Relaxed structures from a DFT study of interstitial Ni at the C core of the basal 30° Shockley partial in SiC (P63mc)

They can include metastable forms and reference structures, such as a clean host or a free molecule. Learned potentials proposed many of the starting structures, and made any amorphous part.

The defect in the dipole's cell (C448NiSi448), relaxed in r2SCAN:
897
Lattice="19.1785 -20.1684 -0.681 18.2296 20.1684 0.7312 0 0 12.3107" pbc="T T T"
Si 11.94 0.212 0.026
Si 20.821 -2.2 0.133
C 15.408 -0.334 0.082
C 17.265 -17.957 0.19
Si 20.825 -17.332 0.193
C 20.88 -15.441 0.248
C 20.898 -5.354 0.242
Si 19.107 -4.73 0.228
C 19.056 -2.835 0.158
C 24.433 -2.8 0.185
Si 15.498 -2.224 0.19
Si 26.209 -2.137 0.197
C 15.548 -15.435 0.285
Si 19.107 -14.809 0.259
C 19.137 -12.913 0.29
C 24.494 -12.921 0.314
Si 15.582 -12.289 0.324
Si 20.921 -12.289 0.291
C 15.591 -10.405 0.324
C 20.93 -10.397 0.302
Si 17.368 -9.773 0.302
Si 22.712 -9.761 0.323
C 17.363 -7.881 0.284
C 22.706 -7.86 0.317
Si 15.584 -7.264 0.298
Si 20.918 -7.244 0.283
C 15.566 -5.38 0.27
Si 13.786 -4.764 0.309
Si 24.474 -4.696 0.278
C 13.751 -2.874 0.271
Si 10.255 -2.321 0.34
C 13.803 -12.904 0.364
Si 26.283 -12.302 0.359
C 10.256 -10.391 0.427
C 26.285 -10.4 0.384
Si 12.036 -9.775 0.375
C 12.033 -7.894 0.356
Si 10.253 -7.286 0.417
Si 26.284 -7.211 0.392
C 10.25 -5.413 0.421
C 26.281 -5.299 0.358
Si 28.069 -9.767 0.451
C 28.066 -7.855 0.477
Si 8.479 -4.783 0.495
Si 29.894 -4.699 0.543
C 8.487 -2.903 0.535
C 31.672 -5.351 0.596
C 29.939 -2.802 0.603
Si 4.995 -2.222 0.648
Si 8.605 0.23 0.588
C 3.216 -2.845 0.664
Si 31.752 -2.192 0.689
C 5.065 -0.327 0.744
C 31.878 -0.297 0.836
Si 3.317 0.313 0.774
Si 35.417 0.321 0.836
Si 30.141 0.344 0.909
C 8.7 2.117 0.86
C 3.413 2.204 0.87
Si 7 2.795 0.929
C 30.2 2.242 1.025
Si 33.735 2.845 0.96
C 7.072 4.695 0.997
Si 5.289 5.345 0.964
Si 28.479 2.972 1.141
Si 10.695 5.295 1.124
Si 32.014 5.374 1.069
C 10.688 7.21 1.125
C 28.489 4.827 1.163
Si 26.709 5.421 1.24
C 26.707 7.298 1.231
Si 12.472 7.853 1.207
Si 28.486 7.905 1.172
C 12.464 9.753 1.217
Si 24.926 10.4 1.227
C 24.928 12.281 1.222
Si 12.472 12.923 1.248
Ni 10.496 1.502 1.311
C 24.999 2.252 1.315
C 12.498 4.689 1.26
C 23.183 4.753 1.322
Si 16.079 5.348 1.328
Si 21.405 5.373 1.343
C 16.052 7.245 1.284
C 21.384 7.265 1.309
Si 17.828 7.875 1.305
Si 23.154 7.897 1.284
C 17.818 9.765 1.292
C 23.149 9.777 1.265
Si 14.248 10.389 1.262
Si 19.596 10.399 1.292
C 14.252 12.29 1.282
C 19.603 12.292 1.299
Si 17.827 12.915 1.308
Si 23.157 12.908 1.269
C 17.851 14.804 1.338
C 23.172 14.79 1.3
Si 16.08 15.438 1.338
Si 21.408 15.431 1.336
Si 25.075 0.352 1.437
C 14.367 2.183 1.424
C 19.711 2.215 1.428
Si 12.575 2.803 1.351
Si 17.924 2.836 1.427
Si 23.225 2.865 1.371
C 17.867 4.725 1.359
C 16.13 17.333 1.399
Si 17.919 17.963 1.416
C 23.345 -0.297 1.526
Si 19.812 0.32 1.535
C 17.998 19.859 1.494
C 18.066 -0.323 1.575
Si 14.477 0.289 1.603
C 19.923 -17.959 1.719
Si 18.16 -17.329 1.738
C 16.399 -2.849 1.731
C 21.732 -2.823 1.694
Si 18.155 -2.212 1.685
Si 23.503 -2.182 1.689
C 12.711 -0.381 1.697
C 18.21 -15.439 1.793
Si 16.442 -14.806 1.823
Si 21.783 -14.813 1.797
C 21.813 -12.914 1.828
Si 18.248 -12.29 1.834
C 18.259 -10.402 1.839
Si 20.037 -9.768 1.838
C 14.695 -7.883 1.846
C 20.031 -7.872 1.824
Si 18.248 -7.254 1.816
C 18.228 -5.366 1.78
C 23.582 -5.334 1.819
Si 16.444 -4.742 1.792
Si 21.783 -4.718 1.775
C 27.207 -2.721 1.816
Si 12.846 -2.252 1.81
C 16.468 -12.913 1.854
Si 12.922 -12.276 1.913
Si 23.6 -12.29 1.851
C 12.927 -10.399 1.906
C 23.607 -10.394 1.869
Si 14.702 -9.773 1.866
Si 25.391 -9.758 1.914
C 25.387 -7.846 1.92
Si 12.914 -7.269 1.883
Si 23.597 -7.229 1.861
C 12.897 -5.383 1.866
Si 11.116 -4.759 1.944
Si 27.191 -4.654 1.903
Si 9.363 -9.774 1.974
C 9.361 -7.898 1.961
Si 7.589 -7.275 2.021
Si 28.965 -7.223 2.034
C 7.597 -5.399 2.044
C 11.075 -2.832 1.952
C 28.975 -5.318 2.051
Si 5.836 -4.75 2.104
Si 7.658 -2.258 2.119
Si 29.051 -2.159 2.143
Si 32.58 -4.722 2.159
C 5.871 -2.858 2.162
C 32.63 -2.826 2.227
Si 2.344 -2.209 2.214
C 7.793 -0.367 2.201
Si 34.429 -2.202 2.265
C 2.413 -0.314 2.292
Si 0.661 0.319 2.314
Si 6.005 0.29 2.281
Si 27.635 0.55 2.347
C 34.518 -0.306 2.364
Si 32.76 0.329 2.401
C 6.1 2.179 2.448
Si 4.325 2.822 2.431
C 29.273 -0.294 2.454
C 32.842 2.219 2.495
C 4.383 4.717 2.488
Si 31.09 2.861 2.565
C 9.785 4.692 2.648
C 31.123 4.75 2.614
Si 7.981 5.323 2.561
C 8.001 7.23 2.585
C 27.62 2.369 2.705
Si 9.772 2.823 2.748
Si 29.368 5.418 2.694
C 29.375 7.296 2.703
Si 9.79 7.851 2.655
C 9.786 9.756 2.68
Si 11.569 10.393 2.746
Si 25.852 2.918 2.824
C 25.827 4.791 2.798
Si 13.398 5.331 2.805
Si 24.054 5.397 2.845
C 13.375 7.232 2.763
C 24.043 7.282 2.82
Si 15.155 7.866 2.812
Si 20.494 7.884 2.846
Si 25.817 7.904 2.777
C 15.144 9.759 2.807
C 20.485 9.77 2.829
C 25.814 9.778 2.758
Si 16.925 10.394 2.829
Si 22.262 10.402 2.809
C 11.569 12.3 2.772
C 16.931 12.291 2.842
C 22.267 12.29 2.81
Si 15.152 12.915 2.83
Si 20.494 12.915 2.838
C 11.667 2.133 2.928
C 22.359 2.23 2.93
C 15.194 4.712 2.87
C 20.529 4.736 2.894
Si 18.747 5.36 2.89
C 18.721 7.255 2.85
C 15.177 14.807 2.861
C 20.515 14.801 2.869
Si 18.747 15.435 2.887
C 18.792 17.329 2.944
C 26.056 -0.247 2.99
Si 22.449 0.335 3.046
C 17.048 2.204 2.978
Si 15.252 2.821 2.957
Si 20.58 2.847 2.953
C 15.418 -0.338 3.136
C 20.704 -0.312 3.093
Si 17.161 0.308 3.091
C 19.054 -2.835 3.238
Si 20.818 -2.2 3.213
C 17.264 -17.957 3.268
Si 20.825 -17.332 3.271
C 20.88 -15.441 3.326
Si 19.107 -14.809 3.337
C 15.567 -5.38 3.346
C 20.897 -5.354 3.321
Si 19.106 -4.73 3.307
C 13.752 -2.878 3.337
C 24.45 -2.787 3.261
Si 15.499 -2.227 3.26
Si 26.237 -2.118 3.28
Si 11.798 0.238 3.297
C 15.549 -15.435 3.362
C 13.804 -12.904 3.441
C 19.137 -12.913 3.368
C 24.494 -12.92 3.392
Si 15.583 -12.289 3.4
Si 20.921 -12.289 3.369
C 15.591 -10.405 3.399
C 20.93 -10.398 3.38
Si 17.368 -9.773 3.378
Si 22.712 -9.762 3.402
C 12.033 -7.894 3.433
C 17.363 -7.881 3.36
C 22.705 -7.862 3.395
Si 15.584 -7.264 3.375
Si 20.918 -7.245 3.362
C 26.283 -5.299 3.434
Si 13.787 -4.765 3.385
Si 24.48 -4.69 3.355
C 10.255 -10.39 3.505
C 26.285 -10.4 3.463
Si 12.036 -9.775 3.451
Si 28.069 -9.766 3.529
Si 10.253 -7.287 3.485
Si 26.284 -7.21 3.469
C 10.248 -5.416 3.491
C 28.066 -7.855 3.554
Si 8.477 -4.789 3.583
Si 29.893 -4.7 3.626
C 8.476 -2.915 3.644
Si 10.231 -2.312 3.598
C 31.672 -5.351 3.674
C 3.216 -2.845 3.736
C 29.935 -2.804 3.693
Si 4.995 -2.221 3.719
Si 31.747 -2.188 3.774
C 5.069 -0.326 3.795
Si 3.318 0.312 3.835
Si 8.599 0.274 3.826
C 31.858 -0.294 3.932
Si 35.419 0.321 3.914
C 3.413 2.203 3.949
Si 30.101 0.352 4.004
Si 7.013 2.81 4.027
Si 33.735 2.846 4.037
Si 5.289 5.347 4.043
C 8.786 2.154 4.127
C 30.203 2.24 4.108
C 7.072 4.701 4.077
Si 32.015 5.374 4.146
Si 7.106 7.865 4.12
C 10.22 -0.501 4.17
Si 28.473 2.928 4.228
C 28.485 4.803 4.244
Si 10.707 5.317 4.215
C 10.693 7.224 4.207
Si 28.486 7.907 4.25
C 12.506 4.686 4.333
Si 26.711 5.415 4.318
C 26.708 7.295 4.309
Si 12.476 7.858 4.286
C 12.466 9.757 4.295
C 23.149 9.777 4.343
Si 14.249 10.391 4.34
Si 24.926 10.401 4.304
C 24.928 12.282 4.299
Si 12.472 12.923 4.326
Si 23.158 12.909 4.344
C 24.999 2.262 4.389
Si 12.56 2.787 4.438
Si 23.226 2.866 4.446
C 17.867 4.724 4.438
C 23.183 4.754 4.399
Si 16.079 5.348 4.408
Si 21.406 5.373 4.42
C 16.053 7.245 4.362
C 21.384 7.265 4.387
Si 17.828 7.876 4.382
Si 23.154 7.897 4.361
C 17.818 9.765 4.37
Si 19.596 10.399 4.37
C 14.253 12.291 4.359
C 19.603 12.292 4.377
Si 17.827 12.915 4.386
C 17.851 14.804 4.417
C 23.173 14.792 4.373
Si 16.08 15.438 4.416
Si 21.408 15.431 4.411
Si 25.115 0.37 4.497
C 14.375 2.188 4.504
C 19.71 2.214 4.508
Si 17.923 2.834 4.507
C 16.13 17.333 4.476
Si 17.92 17.963 4.494
C 23.366 -0.289 4.587
Si 19.804 0.319 4.615
C 17.998 19.858 4.573
C 18.05 -0.322 4.657
Si 14.544 0.291 4.665
C 19.925 -17.96 4.797
Si 18.16 -17.33 4.816
C 16.389 -2.846 4.811
C 21.737 -2.82 4.769
Si 18.149 -2.211 4.764
Si 23.508 -2.174 4.761
C 12.857 -0.38 4.754
C 18.21 -15.44 4.87
Si 16.442 -14.806 4.901
Si 21.782 -14.81 4.875
C 16.467 -12.913 4.932
C 21.813 -12.913 4.906
Si 18.248 -12.29 4.912
Si 23.602 -12.292 4.929
C 18.258 -10.402 4.917
C 23.608 -10.395 4.947
Si 14.706 -9.779 4.944
Si 20.037 -9.768 4.916
C 14.706 -7.896 4.924
C 20.03 -7.872 4.902
Si 18.246 -7.254 4.894
Si 23.597 -7.23 4.937
C 12.928 -5.422 4.944
C 18.225 -5.366 4.858
C 23.584 -5.334 4.893
Si 16.439 -4.741 4.87
Si 21.786 -4.717 4.851
C 27.198 -2.731 4.897
Si 12.88 -2.268 4.883
Si 12.922 -12.275 4.99
C 12.927 -10.398 4.983
Si 25.392 -9.758 4.992
C 9.364 -7.891 5.04
C 25.388 -7.846 4.998
Si 12.93 -7.289 4.96
Si 11.155 -4.838 5.017
Si 27.188 -4.658 4.982
C 11.17 -3.008 5.02
Si 9.365 -9.771 5.052
Si 7.588 -7.277 5.1
Si 28.964 -7.225 5.112
C 7.59 -5.405 5.123
C 28.973 -5.322 5.129
Si 5.828 -4.755 5.182
Si 32.582 -4.724 5.236
C 5.843 -2.868 5.241
Si 7.602 -2.246 5.195
Si 29.022 -2.148 5.222
C 32.635 -2.828 5.302
Si 2.351 -2.209 5.292
Si 34.431 -2.202 5.342
C 7.615 -0.351 5.287
C 2.43 -0.314 5.37
C 34.524 -0.307 5.439
Si 0.668 0.317 5.393
Si 5.925 0.304 5.365
C 29.161 -0.263 5.515
Si 32.771 0.33 5.47
C 6.086 2.19 5.526
Si 4.321 2.832 5.51
C 32.845 2.22 5.572
Si 31.094 2.863 5.639
C 4.38 4.722 5.566
Si 7.999 5.314 5.638
Si 9.8 2.745 5.702
C 9.797 4.659 5.709
C 31.124 4.751 5.69
C 8.007 7.225 5.663
Si 9.791 7.855 5.735
C 27.591 2.373 5.778
Si 29.37 5.421 5.763
C 13.375 7.23 5.841
C 29.376 7.297 5.777
C 9.786 9.759 5.759
C 25.815 9.78 5.835
Si 11.569 10.394 5.824
C 11.569 12.301 5.85
C 10.245 -0.516 5.903
Si 25.838 2.929 5.899
C 25.821 4.798 5.877
Si 13.398 5.326 5.883
Si 24.051 5.401 5.922
C 18.722 7.255 5.928
C 24.041 7.285 5.898
Si 15.155 7.865 5.89
Si 20.494 7.885 5.924
Si 25.817 7.905 5.853
C 15.144 9.759 5.885
C 20.486 9.771 5.907
Si 16.925 10.394 5.907
Si 22.262 10.403 5.886
C 16.931 12.29 5.92
C 22.268 12.292 5.888
Si 15.152 12.915 5.908
Si 20.495 12.915 5.916
C 15.178 14.806 5.939
C 20.517 14.802 5.947
C 25.949 -0.285 6.046
C 11.643 2.152 5.958
C 22.364 2.23 6.007
Si 15.248 2.821 6.035
Si 20.583 2.847 6.03
C 15.194 4.712 5.951
C 20.53 4.736 5.971
Si 18.749 5.361 5.968
Si 18.749 15.436 5.965
C 18.795 17.33 6.022
Si 22.462 0.335 6.114
Si 27.59 0.554 6.141
C 17.045 2.205 6.06
C 15.404 -0.334 6.243
C 20.713 -0.312 6.166
Si 11.874 0.259 6.2
Si 17.153 0.309 6.187
C 17.263 -17.958 6.346
Si 20.825 -17.333 6.349
C 19.057 -2.836 6.313
C 24.433 -2.8 6.34
Si 15.497 -2.223 6.348
Si 20.821 -2.2 6.288
C 15.548 -15.435 6.44
C 20.881 -15.442 6.404
Si 19.108 -14.809 6.414
C 19.137 -12.914 6.445
Si 20.922 -12.289 6.446
C 17.362 -7.881 6.439
Si 20.919 -7.244 6.439
C 15.565 -5.379 6.426
C 20.899 -5.354 6.397
Si 19.108 -4.73 6.384
Si 24.474 -4.696 6.433
C 13.748 -2.869 6.431
Si 26.209 -2.137 6.352
C 13.803 -12.904 6.519
C 24.498 -12.926 6.469
Si 15.582 -12.289 6.48
C 15.591 -10.405 6.48
C 20.93 -10.398 6.458
C 26.286 -10.402 6.54
Si 12.035 -9.776 6.53
Si 17.368 -9.773 6.457
Si 22.712 -9.762 6.479
C 12.032 -7.895 6.511
C 22.706 -7.861 6.473
Si 15.583 -7.264 6.453
Si 26.284 -7.21 6.548
C 26.281 -5.299 6.514
Si 13.784 -4.76 6.466
Si 10.251 -2.318 6.493
C 10.256 -10.391 6.582
Si 28.069 -9.766 6.607
C 28.066 -7.854 6.633
Si 10.252 -7.286 6.572
C 10.25 -5.414 6.576
Si 8.479 -4.784 6.649
Si 29.894 -4.699 6.698
C 8.487 -2.906 6.688
Si 8.665 0.248 6.742
C 31.672 -5.351 6.752
C 3.217 -2.845 6.819
C 29.939 -2.802 6.758
Si 4.996 -2.222 6.803
Si 31.752 -2.192 6.844
C 5.069 -0.328 6.901
Si 3.319 0.312 6.93
C 31.878 -0.297 6.991
Si 35.416 0.321 6.992
C 3.414 2.202 7.026
Si 30.141 0.344 7.065
C 8.844 2.116 7.144
Si 7.043 2.788 7.09
Si 33.735 2.845 7.116
Si 5.297 5.339 7.119
C 30.2 2.242 7.18
C 7.086 4.686 7.151
Si 32.014 5.374 7.224
Si 7.109 7.862 7.196
Si 28.479 2.972 7.297
C 28.489 4.827 7.318
Si 10.699 5.301 7.282
C 10.69 7.215 7.282
Si 28.486 7.904 7.327
C 12.499 4.684 7.415
Si 26.709 5.421 7.395
C 16.054 7.246 7.44
C 26.707 7.298 7.387
Si 12.473 7.855 7.362
Si 23.154 7.897 7.439
C 12.464 9.755 7.372
C 17.818 9.765 7.448
C 23.149 9.777 7.421
Si 14.249 10.39 7.417
Si 19.597 10.399 7.447
Si 24.926 10.4 7.382
C 14.253 12.291 7.437
C 24.928 12.281 7.377
Si 12.472 12.923 7.403
Si 23.158 12.909 7.424
C 25 2.252 7.47
Si 12.53 2.784 7.507
Si 23.226 2.865 7.527
C 17.869 4.726 7.515
C 23.183 4.753 7.477
Si 16.081 5.35 7.484
Si 21.406 5.373 7.498
C 21.384 7.265 7.465
Si 17.829 7.876 7.46
C 19.603 12.292 7.454
Si 17.827 12.915 7.463
C 17.851 14.804 7.494
C 23.173 14.792 7.454
Si 16.08 15.438 7.493
Si 21.409 15.431 7.491
Si 25.075 0.353 7.592
C 14.348 2.188 7.578
C 19.712 2.215 7.584
Si 17.925 2.836 7.583
C 16.129 17.333 7.554
Si 17.919 17.963 7.571
C 17.996 19.858 7.649
C 18.068 -0.324 7.729
C 23.345 -0.297 7.682
Si 19.813 0.32 7.69
C 21.733 -2.823 7.85
Si 18.156 -2.212 7.84
Si 23.503 -2.182 7.844
C 12.671 -0.356 7.846
Si 14.46 0.295 7.753
C 19.921 -17.96 7.873
Si 18.159 -17.329 7.892
C 18.21 -15.44 7.948
C 18.228 -5.367 7.935
Si 16.445 -4.743 7.946
Si 21.784 -4.718 7.93
C 16.4 -2.85 7.885
Si 16.442 -14.806 7.978
Si 21.786 -14.815 7.952
C 16.468 -12.913 8.009
C 21.815 -12.916 7.983
Si 18.248 -12.29 7.989
Si 23.602 -12.293 8.005
C 18.258 -10.402 7.994
C 23.608 -10.396 8.024
Si 14.701 -9.773 8.021
Si 20.037 -9.768 7.993
C 14.695 -7.883 8.001
C 20.031 -7.872 7.979
Si 12.913 -7.27 8.037
Si 18.248 -7.254 7.971
Si 23.597 -7.23 8.016
C 12.895 -5.385 8.02
C 23.583 -5.334 7.974
C 27.207 -2.721 7.971
Si 12.834 -2.239 7.96
Si 12.922 -12.276 8.068
C 12.927 -10.399 8.061
Si 9.363 -9.775 8.129
Si 25.391 -9.759 8.069
C 9.361 -7.899 8.116
C 25.387 -7.847 8.075
Si 11.115 -4.76 8.098
Si 27.191 -4.654 8.059
C 11.071 -2.833 8.106
Si 7.589 -7.276 8.176
Si 28.965 -7.223 8.189
C 7.598 -5.401 8.198
C 28.975 -5.318 8.206
Si 5.837 -4.75 8.259
Si 32.58 -4.723 8.315
C 5.875 -2.857 8.317
Si 7.664 -2.26 8.269
Si 29.051 -2.159 8.299
C 7.823 -0.369 8.345
C 32.63 -2.826 8.382
Si 2.344 -2.209 8.369
Si 34.429 -2.202 8.421
C 2.413 -0.315 8.446
Si 6.019 0.286 8.429
C 34.517 -0.307 8.52
Si 0.661 0.318 8.469
Si 27.635 0.55 8.502
C 29.273 -0.294 8.609
Si 32.759 0.329 8.556
C 6.113 2.174 8.592
Si 4.332 2.819 8.58
C 4.388 4.713 8.641
C 32.841 2.219 8.65
Si 31.09 2.861 8.721
Si 7.997 5.31 8.715
C 8.006 7.223 8.741
Si 9.779 2.725 8.755
C 9.79 4.646 8.781
C 31.122 4.75 8.769
Si 29.368 5.418 8.849
Si 9.79 7.852 8.809
C 9.785 9.757 8.836
C 27.62 2.369 8.86
C 13.376 7.232 8.916
C 29.375 7.295 8.858
Si 25.817 7.904 8.932
C 25.814 9.777 8.913
Si 11.568 10.393 8.901
C 11.569 12.3 8.927
C 11.609 2.134 9.042
Si 25.852 2.918 8.98
C 15.194 4.713 9.023
C 20.529 4.736 9.049
C 25.827 4.791 8.953
Si 13.398 5.331 8.954
Si 18.748 5.361 9.046
Si 24.054 5.397 9
C 18.722 7.255 9.006
C 24.043 7.282 8.976
Si 15.155 7.866 8.967
Si 20.494 7.885 9.001
C 15.144 9.759 8.962
C 20.486 9.77 8.985
Si 16.925 10.394 8.984
Si 22.262 10.403 8.964
C 16.931 12.291 8.997
C 22.267 12.29 8.965
Si 15.152 12.915 8.986
Si 20.494 12.915 8.994
C 15.177 14.807 9.017
C 20.515 14.801 9.024
Si 18.747 15.435 9.042
C 26.056 -0.247 9.146
C 17.045 2.204 9.13
C 22.36 2.23 9.085
Si 15.246 2.822 9.104
Si 20.581 2.847 9.108
C 18.792 17.329 9.099
C 20.704 -0.312 9.248
Si 17.16 0.308 9.241
Si 22.45 0.335 9.201
C 15.416 -0.339 9.281
C 17.264 -17.957 9.423
Si 20.825 -17.333 9.422
C 19.055 -2.836 9.393
C 24.45 -2.787 9.416
Si 15.499 -2.228 9.41
Si 20.818 -2.2 9.368
Si 26.237 -2.118 9.436
Si 11.799 0.253 9.442
C 15.549 -15.435 9.517
C 20.881 -15.442 9.48
Si 19.108 -14.809 9.491
C 19.137 -12.914 9.523
C 24.495 -12.922 9.547
Si 20.921 -12.289 9.523
C 20.93 -10.398 9.535
Si 17.368 -9.774 9.534
C 17.363 -7.881 9.515
Si 15.584 -7.265 9.53
Si 20.918 -7.245 9.517
C 15.567 -5.381 9.5
C 20.898 -5.354 9.476
Si 13.787 -4.766 9.535
Si 19.107 -4.73 9.463
Si 24.48 -4.69 9.51
C 13.752 -2.879 9.48
C 13.804 -12.904 9.596
Si 15.583 -12.289 9.556
C 15.591 -10.405 9.554
C 26.286 -10.402 9.617
Si 12.036 -9.776 9.606
Si 22.712 -9.762 9.556
C 12.033 -7.895 9.588
C 22.705 -7.862 9.55
Si 10.253 -7.289 9.64
Si 26.285 -7.211 9.624
C 10.249 -5.419 9.646
C 26.283 -5.299 9.59
C 10.255 -10.39 9.66
Si 28.069 -9.767 9.684
C 28.066 -7.855 9.71
Si 8.478 -4.792 9.737
C 31.671 -5.351 9.83
Si 29.893 -4.7 9.781
C 8.477 -2.919 9.797
C 29.935 -2.804 9.848
Si 10.233 -2.315 9.753
C 3.217 -2.845 9.891
Si 4.996 -2.222 9.872
Si 31.747 -2.188 9.929
C 5.074 -0.328 9.942
Si 3.32 0.312 9.986
Si 8.592 0.258 9.987
C 31.858 -0.294 10.087
Si 35.419 0.321 10.069
C 3.412 2.202 10.096
Si 30.101 0.352 10.16
C 8.794 2.136 10.198
Si 7.016 2.802 10.168
Si 33.735 2.846 10.193
C 7.075 4.696 10.23
Si 5.292 5.344 10.197
C 10.225 -0.498 10.315
C 30.203 2.24 10.264
Si 32.015 5.374 10.301
Si 7.107 7.863 10.273
Si 28.474 2.928 10.384
C 28.485 4.803 10.4
Si 10.699 5.301 10.35
C 10.689 7.214 10.356
Si 12.473 7.854 10.439
Si 28.486 7.906 10.405
C 12.464 9.754 10.449
C 25 2.262 10.545
C 12.503 4.691 10.482
Si 26.711 5.415 10.474
C 16.052 7.244 10.518
C 21.384 7.265 10.542
C 26.708 7.295 10.464
Si 17.828 7.875 10.538
Si 23.154 7.897 10.517
C 17.818 9.765 10.525
C 23.149 9.777 10.498
Si 14.248 10.39 10.495
Si 19.596 10.399 10.525
Si 24.926 10.4 10.459
C 14.252 12.29 10.515
C 19.603 12.292 10.532
C 24.929 12.282 10.454
Si 12.471 12.923 10.481
Si 17.827 12.915 10.541
Si 23.158 12.909 10.499
C 23.173 14.791 10.527
C 14.363 2.188 10.645
Si 12.539 2.799 10.565
Si 23.226 2.866 10.602
C 17.866 4.724 10.592
C 23.183 4.754 10.554
Si 16.078 5.347 10.561
Si 21.406 5.373 10.575
C 17.851 14.804 10.572
Si 16.08 15.437 10.571
Si 21.408 15.431 10.566
C 16.13 17.333 10.632
Si 17.92 17.963 10.649
C 23.366 -0.289 10.742
Si 25.115 0.37 10.653
C 19.709 2.214 10.662
Si 17.922 2.834 10.66
C 17.998 19.858 10.728
C 18.049 -0.322 10.809
Si 14.554 0.292 10.809
Si 19.803 0.319 10.769
C 21.737 -2.82 10.925
Si 18.148 -2.211 10.918
Si 23.508 -2.174 10.917
C 12.874 -0.394 10.876
C 19.926 -17.96 10.951
Si 18.161 -17.33 10.97
C 18.21 -15.44 11.025
Si 21.781 -14.809 11.03
Si 18.247 -7.254 11.049
C 18.225 -5.366 11.013
C 23.584 -5.334 11.049
Si 16.439 -4.741 11.025
Si 21.785 -4.717 11.007
C 16.389 -2.847 10.964
Si 12.886 -2.282 11.027
Si 16.442 -14.806 11.056
C 16.467 -12.913 11.087
C 21.812 -12.912 11.061
Si 12.922 -12.275 11.146
Si 18.248 -12.29 11.067
Si 23.6 -12.291 11.083
C 12.927 -10.398 11.139
C 18.258 -10.402 11.072
C 23.607 -10.394 11.102
Si 14.706 -9.779 11.099
Si 20.037 -9.768 11.071
Si 25.391 -9.758 11.146
C 14.706 -7.896 11.079
C 20.03 -7.872 11.057
Si 12.93 -7.289 11.115
Si 23.597 -7.23 11.092
C 12.929 -5.423 11.097
Si 27.188 -4.658 11.137
C 27.198 -2.731 11.052
Si 9.365 -9.771 11.208
C 9.364 -7.891 11.195
C 25.387 -7.846 11.152
Si 11.155 -4.841 11.171
C 11.171 -3.011 11.174
Si 7.588 -7.277 11.256
Si 28.964 -7.225 11.267
C 7.59 -5.404 11.279
C 28.973 -5.322 11.285
Si 5.826 -4.758 11.337
Si 7.599 -2.261 11.346
Si 32.582 -4.724 11.391
C 5.839 -2.873 11.396
Si 2.351 -2.209 11.447
Si 29.022 -2.148 11.378
C 7.604 -0.375 11.43
C 32.635 -2.829 11.458
Si 34.432 -2.202 11.497
C 2.431 -0.313 11.522
Si 0.669 0.317 11.546
Si 5.918 0.303 11.517
C 34.524 -0.307 11.594
Si 32.771 0.33 11.625
C 29.161 -0.263 11.67
C 6.07 2.191 11.665
C 32.845 2.22 11.727
Si 4.313 2.833 11.655
C 4.378 4.723 11.719
Si 9.729 2.767 11.773
Si 31.094 2.863 11.795
C 31.124 4.751 11.846
Si 7.987 5.317 11.794
C 8.002 7.227 11.819
C 27.591 2.373 11.933
C 9.787 4.664 11.857
Si 29.37 5.421 11.918
C 29.376 7.297 11.932
Si 9.79 7.85 11.887
C 9.785 9.755 11.913
C 25.821 4.798 12.032
Si 13.395 5.327 12.033
C 13.374 7.229 11.995
Si 15.154 7.865 12.044
Si 25.817 7.905 12.009
C 15.143 9.758 12.04
C 25.815 9.78 11.991
Si 11.568 10.392 11.979
Si 22.262 10.403 12.042
C 11.569 12.3 12.005
C 22.268 12.292 12.043
C 10.264 -0.522 12.052
C 11.686 2.151 12.077
Si 25.838 2.929 12.055
C 15.191 4.71 12.104
C 20.53 4.735 12.126
Si 18.748 5.36 12.123
Si 24.051 5.401 12.078
C 18.722 7.255 12.083
C 24.041 7.285 12.053
Si 20.494 7.884 12.079
C 20.486 9.77 12.062
Si 16.925 10.393 12.062
C 16.931 12.29 12.075
Si 15.152 12.914 12.063
Si 20.495 12.915 12.071
C 15.178 14.806 12.094
C 20.517 14.802 12.102
Si 18.749 15.436 12.12
C 25.949 -0.285 12.202
C 17.044 2.204 12.211
C 22.363 2.23 12.162
Si 15.246 2.819 12.181
Si 20.582 2.847 12.185
C 18.795 17.331 12.177
C 20.712 -0.312 12.321
Si 17.155 0.309 12.34
Si 22.461 0.335 12.269
Si 27.59 0.554 12.296
